Relaxed structures from a DFT study of these cases:
- a single Cu adatom on bare TiC(100)
- a 2-atom Cu cluster on bare TiC(100)
- a 3-atom Cu cluster on bare TiC(100)
- a 4-atom Cu cluster on bare TiC(100)
- a 5-atom Cu cluster on bare TiC(100)
- a 6-atom Cu cluster on bare TiC(100)

They can include metastable forms and reference structures, such as a clean host or a free molecule. Learned potentials proposed many of the starting structures, and made any amorphous part.

A slab (C52Cu5Ti52, net moment 0.4 μB), relaxed in r2SCAN+rVV10 with the first 52 atoms held:
109
Lattice="11.0156 0 0 0 11.0156 0 0 0 25" pbc="T T F"
C 0 0 2
Ti 2.118 0.424 2
C 4.237 0.847 2
Ti 6.355 1.271 2
C 8.474 1.695 2
Ti 10.592 2.118 2
C 1.695 2.542 2
Ti 3.813 2.966 2
C 5.932 3.389 2
Ti 8.05 3.813 2
C 10.168 4.237 2
Ti 1.271 4.66 2
C 3.389 5.084 2
Ti 5.508 5.508 2
C 7.626 5.932 2
Ti 9.745 6.355 2
C 0.847 6.779 2
Ti 2.966 7.202 2
C 5.084 7.626 2
Ti 7.202 8.05 2
C 9.321 8.474 2
Ti 0.424 8.897 2
C 2.542 9.321 2
Ti 4.66 9.745 2
C 6.779 10.168 2
Ti 8.897 10.592 2
Ti 0 0 4.16
C 2.118 0.424 4.16
Ti 4.237 0.847 4.16
C 6.355 1.271 4.16
Ti 8.474 1.695 4.16
C 10.592 2.118 4.16
Ti 1.695 2.542 4.16
C 3.813 2.966 4.16
Ti 5.932 3.389 4.16
C 8.05 3.813 4.16
Ti 10.168 4.237 4.16
C 1.271 4.66 4.16
Ti 3.389 5.084 4.16
C 5.508 5.508 4.16
Ti 7.626 5.932 4.16
C 9.745 6.355 4.16
Ti 0.847 6.779 4.16
C 2.966 7.202 4.16
Ti 5.084 7.626 4.16
C 7.202 8.05 4.16
Ti 9.321 8.474 4.16
C 0.424 8.897 4.16
Ti 2.542 9.321 4.16
C 4.66 9.745 4.16
Ti 6.779 10.168 4.16
C 8.897 10.592 4.16
Ti 2.12 0.416 6.297
C 4.239 0.837 6.321
Ti 6.363 1.263 6.285
C 8.473 1.693 6.321
Ti 10.587 2.117 6.302
C 1.69 2.538 6.312
Ti 3.822 2.97 6.309
C 5.936 3.393 6.329
Ti 8.047 3.815 6.294
C 10.168 4.24 6.331
Ti 1.263 4.67 6.302
C 3.39 5.091 6.33
Ti 5.51 5.511 6.302
C 7.622 5.934 6.322
Ti 9.741 6.361 6.29
C 0.845 6.78 6.324
Ti 2.965 7.209 6.292
C 5.086 7.627 6.323
Ti 7.203 8.05 6.291
C 9.319 8.472 6.315
Ti 0.422 8.895 6.292
C 2.542 9.322 6.324
Ti 4.663 9.744 6.29
C 6.782 10.169 6.316
Ti 8.895 10.587 6.29
C 0.001 11.012 6.332
Ti 4.273 0.816 8.388
Ti 8.457 1.683 8.395
Ti 1.7 2.536 8.351
C 3.849 2.917 8.447
Ti 5.965 3.362 8.403
Ti 10.129 4.271 8.402
Ti 3.373 5.142 8.405
Ti 7.638 5.948 8.399
Ti 0.834 6.806 8.4
Ti 5.095 7.655 8.395
Ti 9.313 8.473 8.393
Ti 2.547 9.307 8.402
Ti 6.788 10.16 8.394
Ti 10.99 10.97 8.4
C 6.364 1.262 8.498
C 10.536 2.102 8.509
C 8.049 3.819 8.5
C 1.26 4.705 8.54
C 9.734 6.362 8.502
C 2.964 7.218 8.494
C 7.209 8.061 8.497
C 0.413 8.891 8.498
C 4.676 9.735 8.497
C 8.895 10.58 8.501
C 2.128 0.378 8.569
C 5.537 5.545 8.55
Cu 0.029 2.288 10.338
Cu 3.685 3.129 10.343
Cu 2.144 1.195 10.378
Cu 1.57 4.133 10.389
Cu 4.986 5.14 10.366

A slab (C52Cu5Ti52, net moment 0.9 μB), relaxed in r2SCAN+rVV10 with the first 52 atoms held:
109
Lattice="11.0156 0 0 0 11.0156 0 0 0 25" pbc="T T F"
C 0 0 2
Ti 2.118 0.424 2
C 4.237 0.847 2
Ti 6.355 1.271 2
C 8.474 1.695 2
Ti 10.592 2.118 2
C 1.695 2.542 2
Ti 3.813 2.966 2
C 5.932 3.389 2
Ti 8.05 3.813 2
C 10.168 4.237 2
Ti 1.271 4.66 2
C 3.389 5.084 2
Ti 5.508 5.508 2
C 7.626 5.932 2
Ti 9.745 6.355 2
C 0.847 6.779 2
Ti 2.966 7.202 2
C 5.084 7.626 2
Ti 7.202 8.05 2
C 9.321 8.474 2
Ti 0.424 8.897 2
C 2.542 9.321 2
Ti 4.66 9.745 2
C 6.779 10.168 2
Ti 8.897 10.592 2
Ti 0 0 4.16
C 2.118 0.424 4.16
Ti 4.237 0.847 4.16
C 6.355 1.271 4.16
Ti 8.474 1.695 4.16
C 10.592 2.118 4.16
Ti 1.695 2.542 4.16
C 3.813 2.966 4.16
Ti 5.932 3.389 4.16
C 8.05 3.813 4.16
Ti 10.168 4.237 4.16
C 1.271 4.66 4.16
Ti 3.389 5.084 4.16
C 5.508 5.508 4.16
Ti 7.626 5.932 4.16
C 9.745 6.355 4.16
Ti 0.847 6.779 4.16
C 2.966 7.202 4.16
Ti 5.084 7.626 4.16
C 7.202 8.05 4.16
Ti 9.321 8.474 4.16
C 0.424 8.897 4.16
Ti 2.542 9.321 4.16
C 4.66 9.745 4.16
Ti 6.779 10.168 4.16
C 8.897 10.592 4.16
Ti 2.113 0.418 6.291
C 4.236 0.846 6.333
Ti 6.358 1.257 6.296
C 8.475 1.694 6.333
Ti 10.595 2.116 6.29
C 1.693 2.541 6.324
Ti 3.799 2.963 6.296
C 5.931 3.389 6.326
Ti 8.064 3.816 6.296
C 10.17 4.238 6.324
Ti 1.268 4.663 6.29
C 3.388 5.085 6.333
Ti 5.505 5.522 6.296
C 7.627 5.933 6.333
Ti 9.75 6.361 6.291
C 0.845 6.781 6.316
Ti 2.96 7.208 6.291
C 5.083 7.628 6.324
Ti 7.205 8.053 6.29
C 9.323 8.476 6.316
Ti 0.424 8.897 6.289
C 2.54 9.319 6.316
Ti 4.658 9.741 6.29
C 6.78 10.166 6.324
Ti 8.902 10.586 6.291
C 0.002 11.014 6.316
Ti 5.931 3.389 8.337
Ti 4.204 0.802 8.404
Ti 8.519 1.662 8.403
Ti 1.667 2.533 8.397
Ti 10.196 4.246 8.397
Ti 3.344 5.117 8.403
Ti 7.659 5.977 8.404
Ti 0.841 6.789 8.394
Ti 5.074 7.654 8.397
Ti 9.331 8.48 8.394
Ti 2.532 9.315 8.394
Ti 6.789 10.141 8.397
Ti 0.006 11.005 8.394
C 2.112 0.411 8.5
C 6.365 1.225 8.516
C 10.599 2.11 8.501
C 3.767 2.956 8.516
C 8.096 3.822 8.516
C 1.264 4.669 8.501
C 5.498 5.554 8.516
C 9.751 6.368 8.5
C 2.953 7.209 8.5
C 7.211 8.057 8.501
C 0.424 8.897 8.501
C 4.652 9.737 8.501
C 8.91 10.585 8.5
Cu 6.274 1.67 10.366
Cu 4.214 3.042 10.366
Cu 7.65 3.736 10.365
Cu 5.59 5.109 10.366
Cu 5.932 3.39 11.989

A slab (C52Cu5Ti52), relaxed in RPBE with the first 52 atoms held:
109
Lattice="11.0156 0 0 0 11.0156 0 0 0 25" pbc="T T F"
C 0 0 2
Ti 2.118 0.424 2
C 4.237 0.847 2
Ti 6.355 1.271 2
C 8.474 1.695 2
Ti 10.592 2.118 2
C 1.695 2.542 2
Ti 3.813 2.966 2
C 5.932 3.389 2
Ti 8.05 3.813 2
C 10.168 4.237 2
Ti 1.271 4.66 2
C 3.389 5.084 2
Ti 5.508 5.508 2
C 7.626 5.932 2
Ti 9.745 6.355 2
C 0.847 6.779 2
Ti 2.966 7.202 2
C 5.084 7.626 2
Ti 7.202 8.05 2
C 9.321 8.474 2
Ti 0.424 8.897 2
C 2.542 9.321 2
Ti 4.66 9.745 2
C 6.779 10.168 2
Ti 8.897 10.592 2
Ti 0 0 4.16
C 2.118 0.424 4.16
Ti 4.237 0.847 4.16
C 6.355 1.271 4.16
Ti 8.474 1.695 4.16
C 10.592 2.118 4.16
Ti 1.695 2.542 4.16
C 3.813 2.966 4.16
Ti 5.932 3.389 4.16
C 8.05 3.813 4.16
Ti 10.168 4.237 4.16
C 1.271 4.66 4.16
Ti 3.389 5.084 4.16
C 5.508 5.508 4.16
Ti 7.626 5.932 4.16
C 9.745 6.355 4.16
Ti 0.847 6.779 4.16
C 2.966 7.202 4.16
Ti 5.084 7.626 4.16
C 7.202 8.05 4.16
Ti 9.321 8.474 4.16
C 0.424 8.897 4.16
Ti 2.542 9.321 4.16
C 4.66 9.745 4.16
Ti 6.779 10.168 4.16
C 8.897 10.592 4.16
Ti 2.117 0.427 6.33
Ti 6.361 1.273 6.315
C 8.473 1.696 6.341
Ti 10.588 2.121 6.313
C 1.693 2.543 6.348
Ti 3.815 2.969 6.318
C 5.934 3.393 6.349
Ti 8.05 3.812 6.315
C 10.169 4.234 6.342
Ti 1.265 4.654 6.31
Ti 5.511 5.506 6.325
C 7.627 5.93 6.35
Ti 9.744 6.354 6.315
Ti 2.969 7.197 6.34
Ti 7.207 8.05 6.318
Ti 0.418 8.897 6.322
Ti 4.667 9.749 6.33
Ti 8.895 10.593 6.316
C 11.013 -0.001 6.36
C 4.239 0.847 6.361
C 3.393 5.081 6.358
C 0.839 6.778 6.351
C 5.089 7.625 6.365
C 9.322 8.473 6.351
C 2.538 9.325 6.351
C 6.779 10.17 6.353
Ti 8.474 1.702 8.444
Ti 1.684 2.561 8.445
Ti 5.949 3.376 8.449
Ti 10.161 4.228 8.444
Ti 7.655 5.921 8.446
Ti 0.817 6.746 8.443
Ti 2.533 9.319 8.43
Ti 10.971 0.026 8.453
Ti 4.27 0.886 8.455
Ti 3.365 5.051 8.458
C 2.923 7.168 8.523
Ti 5.136 7.637 8.472
Ti 9.306 8.469 8.453
Ti 6.806 10.179 8.453
C 2.102 0.48 8.581
C 6.365 1.281 8.571
C 10.579 2.122 8.568
C 3.82 2.965 8.566
C 8.061 3.806 8.566
C 1.262 4.652 8.567
C 5.545 5.479 8.627
C 9.736 6.34 8.564
C 7.221 8.051 8.563
C 0.378 8.889 8.647
C 4.705 9.755 8.622
C 8.892 10.601 8.569
Cu 2.267 0.043 10.468
Cu 5.184 5.97 10.507
Cu 3.118 7.284 10.47
Cu 1.156 8.887 10.52
Cu 4.14 9.463 10.525

A slab (C52Cu5Ti52), relaxed in PBEsol with the first 52 atoms held:
109
Lattice="11.0156 0 0 0 11.0156 0 0 0 25" pbc="T T F"
C 0 0 2
Ti 2.118 0.424 2
C 4.237 0.847 2
Ti 6.355 1.271 2
C 8.474 1.695 2
Ti 10.592 2.118 2
C 1.695 2.542 2
Ti 3.813 2.966 2
C 5.932 3.389 2
Ti 8.05 3.813 2
C 10.168 4.237 2
Ti 1.271 4.66 2
C 3.389 5.084 2
Ti 5.508 5.508 2
C 7.626 5.932 2
Ti 9.745 6.355 2
C 0.847 6.779 2
Ti 2.966 7.202 2
C 5.084 7.626 2
Ti 7.202 8.05 2
C 9.321 8.474 2
Ti 0.424 8.897 2
C 2.542 9.321 2
Ti 4.66 9.745 2
C 6.779 10.168 2
Ti 8.897 10.592 2
Ti 0 0 4.16
C 2.118 0.424 4.16
Ti 4.237 0.847 4.16
C 6.355 1.271 4.16
Ti 8.474 1.695 4.16
C 10.592 2.118 4.16
Ti 1.695 2.542 4.16
C 3.813 2.966 4.16
Ti 5.932 3.389 4.16
C 8.05 3.813 4.16
Ti 10.168 4.237 4.16
C 1.271 4.66 4.16
Ti 3.389 5.084 4.16
C 5.508 5.508 4.16
Ti 7.626 5.932 4.16
C 9.745 6.355 4.16
Ti 0.847 6.779 4.16
C 2.966 7.202 4.16
Ti 5.084 7.626 4.16
C 7.202 8.05 4.16
Ti 9.321 8.474 4.16
C 0.424 8.897 4.16
Ti 2.542 9.321 4.16
C 4.66 9.745 4.16
Ti 6.779 10.168 4.16
C 8.897 10.592 4.16
C 11.012 -0.001 6.306
Ti 2.116 0.43 6.28
C 4.24 0.849 6.306
Ti 6.362 1.274 6.269
C 8.473 1.696 6.289
Ti 10.587 2.121 6.268
C 1.693 2.544 6.295
Ti 3.815 2.969 6.272
C 5.934 3.392 6.296
Ti 8.05 3.812 6.269
C 10.169 4.234 6.289
Ti 1.263 4.653 6.264
C 3.392 5.08 6.303
Ti 5.511 5.505 6.281
C 7.628 5.929 6.297
Ti 9.744 6.353 6.269
C 0.837 6.777 6.297
Ti 2.969 7.194 6.284
C 5.091 7.625 6.306
Ti 7.21 8.051 6.27
C 9.322 8.473 6.298
Ti 0.416 8.896 6.277
C 2.538 9.325 6.282
Ti 4.67 9.752 6.281
C 6.781 10.171 6.298
Ti 8.896 10.593 6.271
Ti 8.474 1.702 8.349
Ti 10.16 4.229 8.349
Ti 0.815 6.745 8.35
Ti 2.537 9.317 8.304
Ti 10.972 0.025 8.36
Ti 4.27 0.886 8.362
Ti 1.683 2.561 8.351
Ti 5.949 3.376 8.354
Ti 3.362 5.05 8.362
Ti 7.654 5.922 8.352
C 2.916 7.163 8.406
Ti 5.139 7.644 8.364
Ti 9.306 8.469 8.359
Ti 6.807 10.18 8.357
C 2.101 0.487 8.461
C 6.365 1.28 8.464
C 10.579 2.122 8.463
C 3.819 2.966 8.462
C 8.061 3.806 8.46
C 1.26 4.652 8.46
C 5.548 5.476 8.503
C 9.735 6.34 8.459
C 7.22 8.052 8.458
C 0.376 8.887 8.53
C 4.71 9.758 8.5
C 8.893 10.601 8.463
Cu 5.126 5.992 10.3
Cu 3.127 7.309 10.286
Cu 1.214 8.873 10.318
Cu 4.092 9.45 10.325
Cu 2.271 11.008 10.275

A slab (C52Cu5Ti52), relaxed in RPBE with the first 52 atoms held:
109
Lattice="11.0156 0 0 0 11.0156 0 0 0 25" pbc="T T F"
C 0 0 2
Ti 2.118 0.424 2
C 4.237 0.847 2
Ti 6.355 1.271 2
C 8.474 1.695 2
Ti 10.592 2.118 2
C 1.695 2.542 2
Ti 3.813 2.966 2
C 5.932 3.389 2
Ti 8.05 3.813 2
C 10.168 4.237 2
Ti 1.271 4.66 2
C 3.389 5.084 2
Ti 5.508 5.508 2
C 7.626 5.932 2
Ti 9.745 6.355 2
C 0.847 6.779 2
Ti 2.966 7.202 2
C 5.084 7.626 2
Ti 7.202 8.05 2
C 9.321 8.474 2
Ti 0.424 8.897 2
C 2.542 9.321 2
Ti 4.66 9.745 2
C 6.779 10.168 2
Ti 8.897 10.592 2
Ti 0 0 4.16
C 2.118 0.424 4.16
Ti 4.237 0.847 4.16
C 6.355 1.271 4.16
Ti 8.474 1.695 4.16
C 10.592 2.118 4.16
Ti 1.695 2.542 4.16
C 3.813 2.966 4.16
Ti 5.932 3.389 4.16
C 8.05 3.813 4.16
Ti 10.168 4.237 4.16
C 1.271 4.66 4.16
Ti 3.389 5.084 4.16
C 5.508 5.508 4.16
Ti 7.626 5.932 4.16
C 9.745 6.355 4.16
Ti 0.847 6.779 4.16
C 2.966 7.202 4.16
Ti 5.084 7.626 4.16
C 7.202 8.05 4.16
Ti 9.321 8.474 4.16
C 0.424 8.897 4.16
Ti 2.542 9.321 4.16
C 4.66 9.745 4.16
Ti 6.779 10.168 4.16
C 8.897 10.592 4.16
Ti 2.113 0.419 6.317
Ti 6.357 1.259 6.324
Ti 10.594 2.116 6.316
Ti 3.801 2.964 6.324
Ti 8.062 3.815 6.324
Ti 1.268 4.663 6.316
Ti 5.506 5.52 6.324
Ti 9.75 6.36 6.317
C 0.845 6.781 6.343
Ti 2.961 7.208 6.317
Ti 7.205 8.052 6.316
C 9.323 8.476 6.343
Ti 0.424 8.897 6.314
C 2.54 9.319 6.343
Ti 4.658 9.742 6.316
Ti 8.902 10.587 6.317
C 0.002 11.014 6.343
C 4.237 0.847 6.364
C 8.474 1.694 6.364
C 1.694 2.541 6.353
C 5.931 3.389 6.364
C 10.169 4.237 6.353
C 3.389 5.084 6.364
C 7.627 5.932 6.364
C 5.083 7.627 6.353
C 6.779 10.167 6.353
Ti 1.667 2.533 8.449
Ti 5.931 3.389 8.406
Ti 10.196 4.246 8.449
Ti 0.842 6.79 8.445
Ti 5.075 7.654 8.449
Ti 9.332 8.479 8.445
Ti 2.531 9.316 8.445
Ti 6.788 10.14 8.449
Ti 0.005 11.005 8.445
Ti 4.204 0.804 8.46
Ti 8.517 1.662 8.46
Ti 3.346 5.117 8.46
Ti 7.659 5.975 8.46
C 2.111 0.409 8.569
C 6.365 1.227 8.596
C 10.6 2.109 8.57
C 3.769 2.956 8.596
C 8.094 3.822 8.596
C 1.262 4.67 8.57
C 5.498 5.552 8.596
C 9.752 6.37 8.569
C 2.951 7.21 8.569
C 7.212 8.058 8.57
C 0.424 8.897 8.571
C 4.651 9.736 8.57
C 8.912 10.584 8.569
Cu 6.283 1.631 10.497
Cu 4.173 3.034 10.497
Cu 7.689 3.744 10.497
Cu 5.58 5.148 10.497
Cu 5.931 3.389 12.192

A slab (C52Cu5Ti52), relaxed in PBEsol with the first 52 atoms held:
109
Lattice="11.0156 0 0 0 11.0156 0 0 0 25" pbc="T T F"
C 0 0 2
Ti 2.118 0.424 2
C 4.237 0.847 2
Ti 6.355 1.271 2
C 8.474 1.695 2
Ti 10.592 2.118 2
C 1.695 2.542 2
Ti 3.813 2.966 2
C 5.932 3.389 2
Ti 8.05 3.813 2
C 10.168 4.237 2
Ti 1.271 4.66 2
C 3.389 5.084 2
Ti 5.508 5.508 2
C 7.626 5.932 2
Ti 9.745 6.355 2
C 0.847 6.779 2
Ti 2.966 7.202 2
C 5.084 7.626 2
Ti 7.202 8.05 2
C 9.321 8.474 2
Ti 0.424 8.897 2
C 2.542 9.321 2
Ti 4.66 9.745 2
C 6.779 10.168 2
Ti 8.897 10.592 2
Ti 0 0 4.16
C 2.118 0.424 4.16
Ti 4.237 0.847 4.16
C 6.355 1.271 4.16
Ti 8.474 1.695 4.16
C 10.592 2.118 4.16
Ti 1.695 2.542 4.16
C 3.813 2.966 4.16
Ti 5.932 3.389 4.16
C 8.05 3.813 4.16
Ti 10.168 4.237 4.16
C 1.271 4.66 4.16
Ti 3.389 5.084 4.16
C 5.508 5.508 4.16
Ti 7.626 5.932 4.16
C 9.745 6.355 4.16
Ti 0.847 6.779 4.16
C 2.966 7.202 4.16
Ti 5.084 7.626 4.16
C 7.202 8.05 4.16
Ti 9.321 8.474 4.16
C 0.424 8.897 4.16
Ti 2.542 9.321 4.16
C 4.66 9.745 4.16
Ti 6.779 10.168 4.16
C 8.897 10.592 4.16
Ti 2.112 0.419 6.27
C 4.235 0.846 6.308
Ti 6.358 1.256 6.277
C 8.475 1.693 6.308
Ti 10.595 2.115 6.27
C 1.692 2.541 6.298
Ti 3.799 2.963 6.277
C 5.931 3.389 6.297
Ti 8.064 3.816 6.277
C 10.171 4.238 6.298
Ti 1.268 4.663 6.27
C 3.388 5.085 6.308
Ti 5.505 5.522 6.277
C 7.628 5.933 6.308
Ti 9.751 6.36 6.27
C 0.845 6.781 6.29
Ti 2.961 7.208 6.27
C 5.083 7.629 6.298
Ti 7.205 8.053 6.27
C 9.323 8.476 6.29
Ti 0.424 8.897 6.267
C 2.54 9.319 6.29
Ti 4.657 9.742 6.27
C 6.78 10.166 6.298
Ti 8.902 10.586 6.27
C 0.002 11.014 6.29
Ti 5.931 3.389 8.296
Ti 0.842 6.79 8.349
Ti 9.332 8.479 8.349
Ti 2.531 9.316 8.349
Ti 0.005 11.005 8.349
Ti 4.204 0.804 8.364
Ti 8.517 1.662 8.363
Ti 1.666 2.533 8.354
Ti 10.197 4.246 8.354
Ti 3.346 5.117 8.363
Ti 7.659 5.975 8.364
Ti 5.075 7.655 8.354
Ti 6.788 10.14 8.354
C 2.11 0.409 8.462
C 6.366 1.22 8.471
C 10.6 2.109 8.464
C 3.762 2.955 8.471
C 8.101 3.824 8.471
C 1.263 4.67 8.463
C 5.497 5.559 8.471
C 9.753 6.369 8.462
C 2.951 7.211 8.462
C 7.212 8.058 8.463
C 0.424 8.897 8.463
C 4.651 9.737 8.463
C 8.912 10.584 8.463
Cu 6.274 1.672 10.304
Cu 4.215 3.043 10.304
Cu 7.648 3.736 10.304
Cu 5.589 5.106 10.304
Cu 5.932 3.389 11.928

A slab (C52Cu6Ti52), relaxed in r2SCAN+rVV10 with the first 52 atoms held:
110
Lattice="11.0156 0 0 0 11.0156 0 0 0 25" pbc="T T F"
C 0 0 2
Ti 2.118 0.424 2
C 4.237 0.847 2
Ti 6.355 1.271 2
C 8.474 1.695 2
Ti 10.592 2.118 2
C 1.695 2.542 2
Ti 3.813 2.966 2
C 5.932 3.389 2
Ti 8.05 3.813 2
C 10.168 4.237 2
Ti 1.271 4.66 2
C 3.389 5.084 2
Ti 5.508 5.508 2
C 7.626 5.932 2
Ti 9.745 6.355 2
C 0.847 6.779 2
Ti 2.966 7.202 2
C 5.084 7.626 2
Ti 7.202 8.05 2
C 9.321 8.474 2
Ti 0.424 8.897 2
C 2.542 9.321 2
Ti 4.66 9.745 2
C 6.779 10.168 2
Ti 8.897 10.592 2
Ti 0 0 4.16
C 2.118 0.424 4.16
Ti 4.237 0.847 4.16
C 6.355 1.271 4.16
Ti 8.474 1.695 4.16
C 10.592 2.118 4.16
Ti 1.695 2.542 4.16
C 3.813 2.966 4.16
Ti 5.932 3.389 4.16
C 8.05 3.813 4.16
Ti 10.168 4.237 4.16
C 1.271 4.66 4.16
Ti 3.389 5.084 4.16
C 5.508 5.508 4.16
Ti 7.626 5.932 4.16
C 9.745 6.355 4.16
Ti 0.847 6.779 4.16
C 2.966 7.202 4.16
Ti 5.084 7.626 4.16
C 7.202 8.05 4.16
Ti 9.321 8.474 4.16
C 0.424 8.897 4.16
Ti 2.542 9.321 4.16
C 4.66 9.745 4.16
Ti 6.779 10.168 4.16
C 8.897 10.592 4.16
C 11.013 0.004 6.329
Ti 2.125 0.431 6.282
C 4.237 0.85 6.318
Ti 6.355 1.272 6.289
C 8.472 1.691 6.326
Ti 10.59 2.116 6.289
C 1.697 2.54 6.323
Ti 3.818 2.963 6.287
C 5.933 3.388 6.318
Ti 8.044 3.811 6.288
C 10.166 4.236 6.335
Ti 1.274 4.654 6.297
C 3.392 5.085 6.334
Ti 5.51 5.506 6.288
C 7.624 5.928 6.326
Ti 9.736 6.347 6.294
C 0.849 6.776 6.312
Ti 2.974 7.204 6.294
C 5.081 7.626 6.325
Ti 7.195 8.049 6.287
C 9.313 8.472 6.327
Ti 0.422 8.905 6.3
C 2.549 9.322 6.328
Ti 4.662 9.748 6.286
C 6.778 10.171 6.325
Ti 8.892 10.595 6.297
Ti 0.848 6.779 8.347
Ti 0.022 0.034 8.395
Ti 4.244 0.856 8.394
Ti 8.459 1.708 8.4
Ti 1.707 2.524 8.394
Ti 5.933 3.382 8.395
Ti 10.135 4.199 8.403
Ti 3.434 5.058 8.4
Ti 7.597 5.921 8.4
Ti 5.099 7.631 8.399
Ti 9.262 8.455 8.386
Ti 2.576 9.36 8.393
Ti 6.75 10.176 8.398
C 2.129 0.429 8.5
C 6.347 1.277 8.5
C 10.587 2.118 8.499
C 3.826 2.962 8.501
C 8.043 3.805 8.504
C 1.287 4.604 8.508
C 5.513 5.498 8.501
C 9.704 6.35 8.547
C 7.183 8.049 8.491
C 0.452 8.929 8.457
C 4.668 9.758 8.497
C 8.868 10.618 8.549
C 3.012 7.211 8.564
Cu 1.102 5.101 10.337
Cu 0.314 8.773 10.338
Cu 10.269 6.63 10.407
Cu 2.233 7.201 10.366
Cu 9.228 10.107 10.37
Cu 9.725 8.424 11.942

A slab (C52Cu6Ti52), relaxed in r2SCAN+rVV10 with the first 52 atoms held:
110
Lattice="11.0156 0 0 0 11.0156 0 0 0 25" pbc="T T F"
C 0 0 2
Ti 2.118 0.424 2
C 4.237 0.847 2
Ti 6.355 1.271 2
C 8.474 1.695 2
Ti 10.592 2.118 2
C 1.695 2.542 2
Ti 3.813 2.966 2
C 5.932 3.389 2
Ti 8.05 3.813 2
C 10.168 4.237 2
Ti 1.271 4.66 2
C 3.389 5.084 2
Ti 5.508 5.508 2
C 7.626 5.932 2
Ti 9.745 6.355 2
C 0.847 6.779 2
Ti 2.966 7.202 2
C 5.084 7.626 2
Ti 7.202 8.05 2
C 9.321 8.474 2
Ti 0.424 8.897 2
C 2.542 9.321 2
Ti 4.66 9.745 2
C 6.779 10.168 2
Ti 8.897 10.592 2
Ti 0 0 4.16
C 2.118 0.424 4.16
Ti 4.237 0.847 4.16
C 6.355 1.271 4.16
Ti 8.474 1.695 4.16
C 10.592 2.118 4.16
Ti 1.695 2.542 4.16
C 3.813 2.966 4.16
Ti 5.932 3.389 4.16
C 8.05 3.813 4.16
Ti 10.168 4.237 4.16
C 1.271 4.66 4.16
Ti 3.389 5.084 4.16
C 5.508 5.508 4.16
Ti 7.626 5.932 4.16
C 9.745 6.355 4.16
Ti 0.847 6.779 4.16
C 2.966 7.202 4.16
Ti 5.084 7.626 4.16
C 7.202 8.05 4.16
Ti 9.321 8.474 4.16
C 0.424 8.897 4.16
Ti 2.542 9.321 4.16
C 4.66 9.745 4.16
Ti 6.779 10.168 4.16
C 8.897 10.592 4.16
C 11.014 0.002 6.322
Ti 2.109 0.43 6.284
C 4.234 0.853 6.327
Ti 6.354 1.276 6.299
C 8.474 1.695 6.334
Ti 10.595 2.12 6.289
C 1.691 2.542 6.316
Ti 3.81 2.966 6.291
C 5.931 3.389 6.331
Ti 8.053 3.813 6.291
C 10.172 4.237 6.316
Ti 1.268 4.658 6.289
C 3.389 5.084 6.334
Ti 5.509 5.503 6.299
C 7.629 5.926 6.327
Ti 9.754 6.349 6.284
C 0.849 6.777 6.322
Ti 2.961 7.2 6.299
C 5.081 7.622 6.312
Ti 7.212 8.044 6.297
C 9.326 8.473 6.325
Ti 0.424 8.897 6.289
C 2.537 9.321 6.325
Ti 4.651 9.751 6.297
C 6.782 10.173 6.312
Ti 8.902 10.595 6.299
Ti 0.012 0.009 8.399
Ti 4.193 0.875 8.395
Ti 8.504 1.731 8.404
Ti 1.683 2.545 8.394
Ti 5.931 3.389 8.406
Ti 10.18 4.234 8.394
Ti 3.359 5.048 8.404
Ti 7.67 5.904 8.395
Ti 0.836 6.77 8.399
Ti 5.083 7.626 8.36
Ti 9.361 8.447 8.393
Ti 2.502 9.348 8.393
Ti 6.78 10.169 8.36
C 2.109 0.432 8.5
C 6.345 1.315 8.549
C 10.595 2.128 8.5
C 3.792 2.967 8.498
C 8.071 3.812 8.498
C 1.268 4.651 8.5
C 5.518 5.463 8.549
C 9.754 6.347 8.5
C 2.916 7.192 8.542
C 7.239 8.025 8.481
C 0.424 8.897 8.496
C 4.624 9.769 8.482
C 8.947 10.602 8.543
Cu 6.315 0.598 10.361
Cu 5.548 6.183 10.361
Cu 3.56 7.492 10.355
Cu 6.908 8.254 10.375
Cu 4.961 9.536 10.376
Cu 8.3 10.302 10.356
